Relaxed structures: Fd-3m ZrMo2(111) on R-3c GaF3(01-12)

2 cells of ZrMo2(111) on 2 of GaF3(01-12), with [10-1] along [01-1-1]; the film is strained by +3.9% and −3.0% in the plane and −0.3% along its normal. The learned potential PET-MAD placed the film on the substrate, for up to three pairs of terminations. DFT then relaxed up to 6 Å on each side of the interface, with the rest of the substrate held and the rest of the film rigid, and the same atoms of each slab alone.

The interface (72 F, 24 Ga, 24 Mo and 12 Zr atoms), relaxed in r2SCAN+rVV10:
132
Lattice="0 5.2051 0 -9.6583 0 0 0 0 46.08" pbc="T T F"
F -7.863 4.509 6.538
F -3.034 4.509 6.538
F -5.623 0.238 7.814
F -0.794 0.238 7.814
F -6.17 2.786 7.756
F -1.341 2.786 7.756
Ga -7.199 4.38 8.147
Ga -2.37 4.38 8.147
Ga -4.832 1.753 8.486
Ga -0.003 1.753 8.486
F -8.097 0.807 8.752
F -3.268 0.807 8.752
F -8.685 3.287 8.763
F -3.856 3.287 8.763
F -6.631 4.224 10.011
F -1.802 4.224 10.011
F -5.55 1.61 10.171
F -0.721 1.61 10.171
F -8.141 2.462 11.377
F -3.312 2.462 11.377
F -8.768 5.069 11.371
F -3.938 5.069 11.371
Ga -7.233 4.059 11.817
Ga -2.404 4.059 11.817
Ga -9.652 1.45 11.894
Ga -4.822 1.45 11.894
F -6.365 0.453 12.334
F -1.536 0.453 12.334
F -5.708 3.056 12.334
F -0.879 3.056 12.334
F -9.001 1.268 13.619
F -4.172 1.268 13.619
F -7.901 3.871 13.619
F -3.072 3.871 13.619
F -6.365 2.083 14.904
F -1.536 2.083 14.904
F -5.708 4.686 14.904
F -0.879 4.686 14.904
Ga -4.829 1.087 15.385
Ga 0 1.087 15.385
Ga -7.244 3.69 15.385
Ga -2.415 3.69 15.385
F -8.122 0.091 15.866
F -3.293 0.091 15.866
F -8.78 2.693 15.866
F -3.95 2.693 15.866
F -5.487 0.906 17.151
F -0.657 0.906 17.151
F -6.586 3.508 17.151
F -1.757 3.508 17.151
F -8.122 1.721 18.436
F -3.293 1.721 18.436
F -8.78 4.324 18.436
F -3.95 4.324 18.436
Ga -4.829 0.725 18.917
Ga 0 0.725 18.917
Ga -7.244 3.327 18.917
Ga -2.415 3.327 18.917
F -5.708 2.331 19.397
F -0.879 2.331 19.397
F -6.365 4.934 19.397
F -1.536 4.934 19.397
F -9.001 0.543 20.683
F -4.172 0.543 20.683
F -7.901 3.146 20.683
F -3.072 3.146 20.683
F -6.365 1.359 21.968
F -1.536 1.359 21.968
F -5.708 3.961 21.968
F -0.879 3.961 21.968
Ga -4.836 0.363 22.412
Ga -0.002 0.366 22.436
Ga -2.408 2.957 22.442
Ga -7.24 2.964 22.476
F -3.937 1.942 22.889
F -8.786 1.975 22.89
F -3.328 4.536 22.888
F -8.139 4.57 22.911
F -5.434 0.245 24.205
F -1.798 2.776 24.209
F -0.626 0.262 24.251
F -6.618 2.852 24.263
F -3.03 0.419 25.183
F -7.98 0.903 25.211
F -4.204 3.096 25.298
F -8.787 3.539 25.479
Ga -4.565 4.822 25.73
Ga -9.409 0.031 25.894
Ga -2.509 2.166 25.935
Ga -7.244 2.511 26.124
F -6.219 4.555 26.465
F -1.177 4.462 26.734
F -4.652 1.07 27.08
F -0.112 1.512 27.134
F -3.668 4.099 27.628
F -8.354 4.877 27.703
Zr -6.416 0.619 28.418
Zr -1.637 3.119 28.45
Mo -3.126 0.757 28.871
Mo -7.728 3.009 28.876
Zr -9.564 0.586 29.431
Zr -4.707 3.228 29.519
Mo -4.733 0.591 31.037
Mo -7.14 1.891 31.034
Mo -2.321 1.856 31.031
Mo -9.552 3.17 30.979
Mo -7.126 4.489 31.061
Mo -2.29 4.478 31.051
Zr -9.549 0.558 32.654
Zr -4.712 3.185 32.684
Mo -6.321 0.579 33.224
Mo -1.489 3.156 33.215
Zr -3.094 0.567 33.752
Zr -7.923 3.169 33.752
Mo -7.919 0.564 35.393
Mo -5.506 1.86 35.401
Mo -0.674 1.868 35.398
Mo -3.09 3.166 35.393
Mo -5.503 4.471 35.398
Mo -0.677 4.463 35.401
Zr -3.083 0.565 36.996
Zr -7.912 3.167 36.996
Mo -9.518 0.571 37.548
Mo -4.689 3.173 37.548
Zr -6.288 0.568 38.14
Zr -1.458 3.171 38.14
Mo -1.51 0.565 39.608
Mo -3.829 1.815 39.556
Mo -8.657 1.894 39.581
Mo -6.339 3.167 39.608
Mo -8.658 4.418 39.556
Mo -3.828 4.497 39.581

The strained slab of Fd-3m ZrMo2(111) alone (24 Mo and 12 Zr atoms), relaxed in r2SCAN+rVV10:
36
Lattice="0 5.2051 0 -9.6583 0 0 0 0 25.6" pbc="T T F"
Zr -6.367 0.579 7.21
Zr -1.537 3.182 7.21
Mo -3.096 0.578 7.744
Mo -7.926 3.181 7.744
Zr -9.528 0.578 8.213
Zr -4.699 3.18 8.213
Mo -4.697 0.578 9.765
Mo -7.094 1.875 9.789
Mo -2.264 1.883 9.789
Mo -9.527 3.18 9.765
Mo -7.094 4.485 9.789
Mo -2.264 4.478 9.789
Zr -9.502 0.577 11.407
Zr -4.673 3.18 11.407
Mo -6.275 0.577 11.932
Mo -1.446 3.18 11.932
Zr -3.047 0.578 12.48
Zr -7.877 3.181 12.48
Mo -7.873 0.575 14.122
Mo -5.46 1.872 14.13
Mo -0.628 1.88 14.126
Mo -3.043 3.178 14.122
Mo -5.457 4.482 14.126
Mo -0.631 4.474 14.13
Zr -3.037 0.576 15.725
Zr -7.866 3.179 15.725
Mo -9.472 0.582 16.276
Mo -4.642 3.185 16.276
Zr -6.241 0.58 16.868
Zr -1.412 3.182 16.868
Mo -1.464 0.576 18.337
Mo -3.783 1.827 18.284
Mo -8.611 1.906 18.31
Mo -6.293 3.179 18.337
Mo -8.612 4.429 18.284
Mo -3.782 4.508 18.31

The interface (72 F, 24 Ga, 24 Mo and 12 Zr atoms), relaxed in r2SCAN+rVV10:
132
Lattice="0 5.2051 0 -9.6583 0 0 0 0 48" pbc="T T F"
F -7.863 4.509 6.942
F -3.034 4.509 6.942
F -5.623 0.238 8.218
F -0.794 0.238 8.218
F -6.17 2.786 8.16
F -1.341 2.786 8.16
Ga -7.199 4.38 8.551
Ga -2.37 4.38 8.551
Ga -4.832 1.753 8.889
Ga -0.003 1.753 8.889
F -8.097 0.807 9.155
F -3.268 0.807 9.155
F -8.685 3.287 9.166
F -3.856 3.287 9.166
F -6.631 4.224 10.415
F -1.802 4.224 10.415
F -5.55 1.61 10.574
F -0.721 1.61 10.574
F -8.141 2.462 11.78
F -3.312 2.462 11.78
F -8.768 5.069 11.775
F -3.938 5.069 11.775
Ga -7.233 4.059 12.221
Ga -2.404 4.059 12.221
Ga -9.652 1.45 12.298
Ga -4.822 1.45 12.298
F -6.365 0.453 12.738
F -1.536 0.453 12.738
F -5.708 3.056 12.738
F -0.879 3.056 12.738
F -9.001 1.268 14.023
F -4.172 1.268 14.023
F -7.901 3.871 14.023
F -3.072 3.871 14.023
F -6.365 2.083 15.308
F -1.536 2.083 15.308
F -5.708 4.686 15.308
F -0.879 4.686 15.308
Ga -4.829 1.087 15.789
Ga 0 1.087 15.789
Ga -7.244 3.69 15.789
Ga -2.415 3.69 15.789
F -8.122 0.091 16.27
F -3.293 0.091 16.27
F -8.78 2.693 16.27
F -3.95 2.693 16.27
F -5.487 0.906 17.555
F -0.657 0.906 17.555
F -6.586 3.508 17.555
F -1.757 3.508 17.555
F -8.122 1.721 18.84
F -3.293 1.721 18.84
F -8.78 4.324 18.84
F -3.95 4.324 18.84
Ga -4.829 0.725 19.32
Ga 0 0.725 19.32
Ga -7.244 3.327 19.32
Ga -2.415 3.327 19.32
F -5.708 2.331 19.801
F -0.879 2.331 19.801
F -6.365 4.934 19.801
F -1.536 4.934 19.801
F -9.001 0.543 21.086
F -4.172 0.543 21.086
F -7.901 3.146 21.086
F -3.072 3.146 21.086
F -6.365 1.359 22.371
F -1.536 1.359 22.371
F -5.708 3.961 22.371
F -0.879 3.961 22.371
Ga -9.654 0.369 22.832
Ga -4.863 0.357 22.781
Ga -7.24 2.958 22.915
Ga -2.421 2.958 22.869
F -3.929 1.911 23.307
F -8.829 1.963 23.34
F -3.337 4.547 23.334
F -8.164 4.589 23.326
F -5.633 0.274 24.512
F -6.652 2.871 24.591
F -1.868 2.741 24.687
F -0.47 0.179 24.782
F -4.263 3.262 25.571
F -3.161 0.517 25.767
Ga -4.813 4.934 26.008
Ga -9.307 0.106 26.411
F -7.789 1.17 26.407
Ga -2.798 2.345 26.402
F -8.548 3.647 26.433
F -6.226 4.133 26.989
F -5.295 1.22 27.059
F -0.406 1.635 27.169
F -1.003 4.485 27.5
Ga -7.553 2.662 27.845
F -4.128 4.661 28.235
F -8.243 0.06 28.517
Zr -6.068 0.16 28.832
Zr -1.323 2.768 28.762
Mo -6.209 2.718 30.306
Mo -8.573 3.946 30.34
Mo -3.699 4.059 30.296
Mo -8.607 1.454 30.361
Mo -1.411 0.117 30.48
Mo -3.718 1.523 30.453
Zr -6.177 0.111 31.975
Zr -1.341 2.729 32
Mo -9.412 0.121 32.524
Mo -4.575 2.741 32.554
Zr -7.815 2.723 33.047
Zr -2.996 0.125 33.081
Mo -7.824 0.122 34.715
Mo -5.412 1.421 34.712
Mo -0.58 1.419 34.713
Mo -2.995 2.724 34.715
Mo -5.41 4.021 34.713
Mo -0.583 4.024 34.712
Zr -3 0.121 36.338
Zr -7.829 2.724 36.338
Mo -6.237 0.122 36.9
Mo -1.407 2.724 36.9
Zr -9.456 0.124 37.431
Zr -4.626 2.727 37.431
Mo -4.65 0.122 39.048
Mo -9.479 2.724 39.048
Mo -7.043 1.41 39.067
Mo -2.218 1.437 39.067
Mo -7.047 4.04 39.067
Mo -2.214 4.012 39.067
Zr -9.466 0.125 40.535
Zr -4.637 2.727 40.535
Mo -3.107 0.123 40.957
Mo -7.937 2.726 40.957

The strained slab of Fd-3m ZrMo2(111) alone (24 Mo and 12 Zr atoms), relaxed in r2SCAN+rVV10:
36
Lattice="0 5.2051 0 -9.6583 0 0 0 0 25.6" pbc="T T F"
Zr -6.121 0.288 6.803
Zr -1.293 2.804 6.803
Mo -1.402 0.237 8.188
Mo -3.744 1.5 8.199
Mo -8.573 1.59 8.199
Mo -6.232 2.852 8.189
Mo -8.598 4.13 8.183
Mo -3.768 4.164 8.184
Zr -6.211 0.24 9.824
Zr -1.382 2.849 9.823
Mo -9.436 0.244 10.356
Mo -4.607 2.845 10.356
Zr -3.013 0.244 10.891
Zr -7.842 2.846 10.891
Mo -7.844 0.245 12.533
Mo -5.431 1.545 12.53
Mo -0.6 1.543 12.531
Mo -3.014 2.848 12.533
Mo -5.429 4.145 12.531
Mo -0.602 4.147 12.53
Zr -3.019 0.245 14.156
Zr -7.849 2.848 14.156
Mo -6.256 0.245 14.718
Mo -1.427 2.848 14.718
Zr -9.475 0.248 15.249
Zr -4.646 2.85 15.249
Mo -4.67 0.246 16.866
Mo -7.062 1.533 16.885
Mo -2.237 1.561 16.885
Mo -9.499 2.848 16.866
Mo -2.233 4.136 16.885
Mo -7.067 4.164 16.885
Zr -9.486 0.248 18.353
Zr -4.656 2.851 18.353
Mo -3.127 0.247 18.775
Mo -7.956 2.85 18.775

The interface (72 F, 24 Ga, 24 Mo and 12 Zr atoms), relaxed in r2SCAN+rVV10:
132
Lattice="0 5.2051 0 -9.6583 0 0 0 0 48" pbc="T T F"
F -7.863 4.509 7.327
F -3.034 4.509 7.327
F -6.17 2.786 8.545
F -1.341 2.786 8.545
F -5.623 0.238 8.603
F -0.794 0.238 8.603
Ga -7.199 4.38 8.936
Ga -2.37 4.38 8.936
Ga -4.832 1.753 9.274
Ga -0.003 1.753 9.274
F -8.097 0.807 9.54
F -3.268 0.807 9.54
F -8.685 3.287 9.551
F -3.856 3.287 9.551
F -6.631 4.224 10.8
F -1.802 4.224 10.8
F -5.55 1.61 10.959
F -0.721 1.61 10.959
F -8.141 2.462 12.165
F -3.312 2.462 12.165
F -8.768 5.069 12.16
F -3.938 5.069 12.16
Ga -7.233 4.059 12.605
Ga -2.404 4.059 12.605
Ga -9.652 1.45 12.682
Ga -4.822 1.45 12.682
F -6.365 0.453 13.123
F -1.536 0.453 13.123
F -5.708 3.056 13.123
F -0.879 3.056 13.123
F -9.001 1.268 14.408
F -4.172 1.268 14.408
F -7.901 3.871 14.408
F -3.072 3.871 14.408
F -6.365 2.083 15.693
F -1.536 2.083 15.693
F -5.708 4.686 15.693
F -0.879 4.686 15.693
Ga -4.829 1.087 16.174
Ga 0 1.087 16.174
Ga -7.244 3.69 16.174
Ga -2.415 3.69 16.174
F -8.122 0.091 16.654
F -3.293 0.091 16.654
F -8.78 2.693 16.654
F -3.95 2.693 16.654
F -5.487 0.906 17.939
F -0.657 0.906 17.939
F -6.586 3.508 17.939
F -1.757 3.508 17.939
F -8.122 1.721 19.224
F -3.293 1.721 19.224
F -8.78 4.324 19.224
F -3.95 4.324 19.224
Ga -4.829 0.725 19.705
Ga 0 0.725 19.705
Ga -7.244 3.327 19.705
Ga -2.415 3.327 19.705
F -5.708 2.331 20.186
F -0.879 2.331 20.186
F -6.365 4.934 20.186
F -1.536 4.934 20.186
F -9.001 0.543 21.471
F -4.172 0.543 21.471
F -7.901 3.146 21.471
F -3.072 3.146 21.471
F -6.365 1.359 22.756
F -1.536 1.359 22.756
F -5.708 3.961 22.756
F -0.879 3.961 22.756
Ga -9.654 0.364 23.178
Ga -4.826 0.364 23.189
Ga -7.227 2.954 23.299
Ga -2.401 2.957 23.285
F -8.781 1.952 23.679
F -3.946 1.956 23.689
F -8.148 4.558 23.704
F -3.312 4.558 23.7
F -5.552 0.238 24.924
F -0.761 0.218 24.894
F -6.653 2.775 25.119
F -1.826 2.789 25.117
F -8.027 0.774 26.036
F -3.157 0.822 26.079
F -8.878 3.405 26.054
F -4.051 3.497 26.087
Ga -9.574 5.072 26.464
Ga -4.727 5.15 26.531
Ga -2.617 2.476 26.929
Ga -7.47 2.413 26.964
F -6.308 4.447 27.299
F -1.485 4.393 27.272
F -0.408 1.524 27.351
F -5.2 1.576 27.378
F -8.914 4.529 28.203
F -4.087 4.806 28.355
Mo -6.074 2.047 29.374
Mo -1.244 1.712 29.456
Mo -5.91 4.394 29.523
Mo -1.032 4.519 29.514
Mo -8.202 0.757 29.648
Mo -3.361 3.111 29.552
Zr -3.516 0.545 31.104
Zr -8.383 3.232 31.143
Mo -6.726 0.593 31.634
Mo -1.905 3.183 31.648
Zr -0.323 0.602 32.215
Zr -5.154 3.164 32.197
Mo -5.163 0.574 33.829
Mo -7.575 1.881 33.849
Mo -2.756 1.883 33.847
Mo -0.344 3.187 33.84
Mo -2.77 4.489 33.841
Mo -7.583 4.483 33.857
Zr -0.36 0.581 35.488
Zr -5.189 3.183 35.488
Mo -3.584 0.582 36.034
Mo -8.414 3.184 36.034
Zr -6.821 0.584 36.564
Zr -1.992 3.187 36.564
Mo -2.008 0.58 38.205
Mo -9.25 1.885 38.18
Mo -4.418 1.879 38.181
Mo -6.837 3.182 38.205
Mo -9.248 4.482 38.181
Mo -4.421 4.487 38.18
Zr -6.863 0.578 39.775
Zr -2.034 3.18 39.775
Mo -0.512 0.58 40.239
Mo -5.341 3.183 40.239
Zr -3.719 0.583 40.704
Zr -8.548 3.186 40.704

The strained slab of Fd-3m ZrMo2(111) alone (24 Mo and 12 Zr atoms), relaxed in r2SCAN+rVV10:
36
Lattice="0 5.2051 0 -9.6583 0 0 0 0 25.6" pbc="T T F"
Mo -1.022 1.724 7.205
Mo -5.854 2.03 7.208
Mo -8.423 0.708 7.346
Mo -3.587 3.049 7.348
Mo -5.966 4.491 7.358
Mo -1.137 4.467 7.358
Zr -3.554 0.535 8.764
Zr -8.383 3.219 8.764
Mo -6.788 0.603 9.358
Mo -1.959 3.151 9.359
Zr -0.359 0.581 9.916
Zr -5.188 3.173 9.916
Mo -5.2 0.574 11.536
Mo -7.613 1.88 11.533
Mo -2.784 1.874 11.533
Mo -0.371 3.179 11.536
Mo -7.626 4.475 11.547
Mo -2.797 4.484 11.548
Zr -0.386 0.575 13.188
Zr -5.215 3.178 13.188
Mo -3.611 0.576 13.734
Mo -8.44 3.178 13.734
Zr -6.847 0.578 14.264
Zr -2.018 3.181 14.264
Mo -2.034 0.574 15.906
Mo -9.276 1.879 15.88
Mo -4.444 1.873 15.881
Mo -6.864 3.176 15.906
Mo -9.274 4.476 15.881
Mo -4.447 4.481 15.88
Zr -6.889 0.572 17.475
Zr -2.06 3.174 17.475
Mo -0.538 0.574 17.939
Mo -5.367 3.176 17.939
Zr -3.745 0.577 18.404
Zr -8.574 3.18 18.404
